Relaxed structures from a DFT study of the aqueous cleavage of the Ge-Si bond of GeF3-SiH3 (a cluster model of SiGe) by HF2⁻; 3 further explicit waters

They can include metastable forms and fragments. Learned potentials proposed many of the starting structures.

The reactants' complex (5 F, 1 Ge, 10 H, 3 O and 1 Si atoms, charge -1, singlet), relaxed in B3LYP-D4 in a continuum of water:
20
pbc="F F F"
F 2.082 -1.591 1.605
Ge 1.025 -1.476 0.176
F 2.012 -0.377 -0.783
F 1.423 -3.003 -0.625
Si -1.297 -1.224 0.751
F -0.78 0.726 -1.087
F -2.922 1.649 -1.388
O 1.347 1.027 2.89
O 0.671 2.284 0.5
O -0.129 -0.82 -3.17
H -1.49 0.077 1.407
H -2.1 -1.518 -0.445
H -1.408 -2.328 1.737
H -2.001 1.252 -1.26
H 1.745 0.174 2.659
H 1.106 1.433 2.023
H 0.122 1.727 -0.107
H 0.115 3.05 0.707
H 0.839 -0.849 -3.161
H -0.361 -0.215 -2.427

The products' complex (5 F, 1 Ge, 10 H, 3 O and 1 Si atoms, charge -1, singlet), relaxed in B3LYP-D4 in a continuum of water:
20
pbc="F F F"
F 2.491 2.332 -0.209
Ge 1.803 0.903 0.686
F 0.943 2.011 1.841
F 2.552 -0.228 -0.53
Si -0.918 -1.852 -2.063
F -1.214 -0.441 2.512
F 3.251 0.793 1.77
O 0.247 1.081 -0.585
O 0.929 -0.549 1.487
O -2.11 1.104 0.491
H -1.402 -3.093 -2.72
H -2.083 -1.01 -1.701
H -0.038 -1.117 -3.004
H -2.718 0.603 -0.075
H -0.685 1.111 -0.173
H -0.16 -2.214 -0.842
H 0.336 1.864 -1.154
H -0.262 -0.486 2.062
H 0.993 -1.342 0.932
H -1.954 0.53 1.275

An intermediate (5 F, 1 Ge, 10 H, 3 O and 1 Si atoms, charge -1, singlet), relaxed in B3LYP-D4 in a continuum of water:
20
pbc="F F F"
F -2.862 -1.219 -1.575
Ge -1.465 -0.629 -0.638
F -1.31 1.129 -1.008
F -2.656 -0.143 0.741
Si -0.027 -1.977 0.726
F -0.389 -0.953 -2.178
F 1.291 1.094 1.943
O -1.399 1.323 2.739
O 2.153 -0.042 -2.075
O 1.279 1.836 -0.345
H 1.369 -1.61 0.412
H -0.305 -3.374 0.314
H -0.352 -1.771 2.152
H 1.31 1.395 0.957
H -1.883 0.815 2.058
H -0.46 1.231 2.486
H 1.256 -0.421 -2.218
H 2.411 0.331 -2.931
H 1.704 1.174 -0.958
H 0.335 1.812 -0.604

An intermediate (5 F, 1 Ge, 10 H, 3 O and 1 Si atoms, charge -1, singlet), relaxed in B3LYP-D4 in a continuum of water:
20
pbc="F F F"
F -2.515 -1.693 -0.578
Ge -1.167 -0.863 0.403
F -1.417 0.631 -0.668
F -2.415 -0.098 1.566
Si -0.59 -2.712 1.823
F 0.119 -1.386 -0.934
F 0.243 0.213 1.274
O -0.337 3.043 -0.997
O 2.109 0.036 -1.879
O 1.677 1.758 -0.055
H -1.347 -3.937 1.448
H -0.899 -2.4 3.244
H 0.861 -3.017 1.721
H 1.135 1.142 0.559
H -0.716 3.711 -0.405
H -0.886 2.233 -0.872
H 1.351 -0.546 -1.608
H 1.891 0.352 -2.77
H 1.935 1.137 -0.842
H 0.969 2.396 -0.429

An intermediate (5 F, 1 Ge, 10 H, 3 O and 1 Si atoms, charge -1, singlet), relaxed in B3LYP-D4 in a continuum of water:
20
pbc="F F F"
F -0.152 2.287 2.715
Ge 0.287 1.381 1.164
F -0.216 2.797 0.202
F -1.137 0.326 1.365
Si 2.539 0.854 1.792
F -3.013 -1.28 -1.605
F -1.728 -2.884 -0.608
O 0.524 0.506 -0.695
O 0.79 -2.109 -0.508
O -1.561 0.82 -2.275
H 2.946 -0.38 1.086
H 2.568 0.685 3.261
H 3.356 2.014 1.366
H -2.376 -2.082 -1.105
H -2.154 0.063 -2.034
H 0.646 -0.494 -0.635
H -0.143 -2.447 -0.51
H 1.142 -2.33 0.368
H -0.264 0.655 -1.308
H -2.056 1.619 -2.036
